Relaxed surfaces of ZrTc4Ge2 (R-3m)

Miller indices refer to the conventional cell with roughly a = 4.2 Å, c = 21.3 Å. A slab's termination, or an adsorbate's site, needn't be the most stable one. Unless it was free, the lattice is the bulk crystal's, which may come from another functional.

A (0001) slab (8 Ge, 16 Tc and 4 Zr atoms), relaxed in RPBE with the first 18 atoms held:
28
Lattice="4.3216 0 0 0 7.4852 0 0 0 29.1718" pbc="T T F"
Tc 0 0 10.462
Tc 2.161 3.743 10.462
Tc 0 2.495 11.624
Tc 2.161 6.238 11.624
Tc 2.161 1.248 12.323
Tc 0 4.99 12.323
Ge 0 0 13.167
Ge 2.161 3.743 13.167
Zr 0 2.495 14.586
Zr 2.161 6.238 14.586
Ge 2.161 1.248 16.004
Ge 0 4.99 16.004
Tc 0 0 16.848
Tc 2.161 3.743 16.848
Tc 0 2.495 17.548
Tc 2.161 6.238 17.548
Tc 2.161 1.248 18.71
Tc 0 4.99 18.71
Zr 0 0.03 7.934
Ge 2.161 5.954 8.696
Ge 0 2.65 8.785
Tc 2.161 1.28 9.735
Tc 0 4.995 9.771
Tc 2.161 3.737 19.401
Tc 0 7.453 19.437
Ge 2.161 6.082 20.387
Ge 0 2.779 20.476
Zr 2.161 1.218 21.238

A (0001) slab (8 Ge, 16 Tc and 4 Zr atoms), relaxed in RPBE with the first 21 atoms held:
28
Lattice="4.3216 0 0 0 7.4852 0 0 0 29.1718" pbc="T T F"
Zr 0 0.03 6.684
Ge 2.161 5.954 7.446
Ge 0 2.65 7.535
Tc 2.161 1.28 8.485
Tc 0 4.995 8.521
Tc 0 0 9.212
Tc 2.161 3.743 9.212
Tc 0 2.495 10.374
Tc 2.161 6.238 10.374
Tc 2.161 1.248 11.073
Tc 0 4.99 11.073
Ge 0 0 11.917
Ge 2.161 3.743 11.917
Zr 0 2.495 13.336
Zr 2.161 6.238 13.336
Ge 2.161 1.248 14.754
Ge 0 4.99 14.754
Tc 0 0 15.598
Tc 2.161 3.743 15.598
Tc 0 2.495 16.298
Tc 2.161 6.238 16.298
Tc 2.161 1.226 17.317
Tc 0 5.165 17.602
Tc 2.161 3.758 18.129
Tc 0 0.017 18.231
Ge 0 2.817 19.162
Ge 2.161 6.088 19.185
Zr 2.161 1.253 19.914

A (0001) slab with N added as an adsorbate (16 Ge, 1 N, 32 Tc and 8 Zr atoms), relaxed in RPBE with the first 42 atoms held:
57
Lattice="4.3216 7.4852 0 -4.3216 7.4852 0 0 0 29.1718" pbc="T T F"
Zr 0 0.03 6.684
Zr 0 7.515 6.684
Ge -2.161 5.954 7.446
Ge 2.161 5.954 7.446
Ge 0 2.65 7.535
Ge 0 10.135 7.535
Tc 0 4.995 8.521
Tc -2.161 8.765 8.485
Tc 2.161 8.765 8.485
Tc 0 12.481 8.521
Tc 0 0 9.212
Tc -2.161 3.743 9.212
Tc 2.161 3.743 9.212
Tc 0 7.485 9.212
Tc 0 2.495 10.374
Tc -2.161 6.238 10.374
Tc 2.161 6.238 10.374
Tc 0 9.98 10.374
Tc 0 4.99 11.073
Tc -2.161 8.733 11.073
Tc 2.161 8.733 11.073
Tc 0 12.475 11.073
Ge 0 0 11.917
Ge -2.161 3.743 11.917
Ge 2.161 3.743 11.917
Ge 0 7.485 11.917
Zr 0 2.495 13.336
Zr -2.161 6.238 13.336
Zr 2.161 6.238 13.336
Zr 0 9.98 13.336
Ge 0 4.99 14.754
Ge -2.161 8.733 14.754
Ge 2.161 8.733 14.754
Ge 0 12.475 14.754
Tc 0 0 15.598
Tc -2.161 3.743 15.598
Tc 2.161 3.743 15.598
Tc 0 7.485 15.598
Tc 0 2.495 16.298
Tc -2.161 6.238 16.298
Tc 2.161 6.238 16.298
Tc 0 9.98 16.298
Tc -2.145 8.744 17.316
Tc 2.145 8.744 17.316
Tc 0 5.532 17.605
Tc 0 12.915 17.689
Tc -2.176 3.865 18.11
Tc 2.176 3.865 18.11
Tc 0 0.217 18.329
Tc 0 7.749 18.342
Ge 0 3.169 19.032
Ge -2.123 6.24 19.128
Ge 2.123 6.24 19.128
Ge 0 10.493 19.171
Zr -2.234 8.905 19.981
Zr 2.234 8.905 19.981
N 0 1.441 20.177

A (0001) slab (16 Ge, 32 Tc and 8 Zr atoms), relaxed in RPBE with the first 42 atoms held:
56
Lattice="4.3216 7.4852 0 -4.3216 7.4852 0 0 0 29.1718" pbc="T T F"
Zr 0 0.03 6.684
Zr 0 7.515 6.684
Ge -2.161 5.954 7.446
Ge 2.161 5.954 7.446
Ge 0 2.65 7.535
Ge 0 10.135 7.535
Tc 0 4.995 8.521
Tc -2.161 8.765 8.485
Tc 2.161 8.765 8.485
Tc 0 12.481 8.521
Tc 0 0 9.212
Tc -2.161 3.743 9.212
Tc 2.161 3.743 9.212
Tc 0 7.485 9.212
Tc 0 2.495 10.374
Tc -2.161 6.238 10.374
Tc 2.161 6.238 10.374
Tc 0 9.98 10.374
Tc 0 4.99 11.073
Tc -2.161 8.733 11.073
Tc 2.161 8.733 11.073
Tc 0 12.475 11.073
Ge 0 0 11.917
Ge -2.161 3.743 11.917
Ge 2.161 3.743 11.917
Ge 0 7.485 11.917
Zr 0 2.495 13.336
Zr -2.161 6.238 13.336
Zr 2.161 6.238 13.336
Zr 0 9.98 13.336
Ge 0 4.99 14.754
Ge -2.161 8.733 14.754
Ge 2.161 8.733 14.754
Ge 0 12.475 14.754
Tc 0 0 15.598
Tc -2.161 3.743 15.598
Tc 2.161 3.743 15.598
Tc 0 7.485 15.598
Tc 0 2.495 16.298
Tc -2.161 6.238 16.298
Tc 2.161 6.238 16.298
Tc 0 9.98 16.298
Tc -2.16 8.707 17.31
Tc 2.16 8.707 17.31
Tc 0 5.154 17.592
Tc 0 12.646 17.596
Tc -2.16 3.752 18.129
Tc 2.16 3.752 18.129
Tc 0 0.006 18.232
Tc 0 7.489 18.231
Ge 0 2.81 19.164
Ge -2.159 6.075 19.192
Ge 2.159 6.075 19.192
Ge 0 10.3 19.163
Zr -2.159 8.729 19.909
Zr 2.159 8.729 19.909
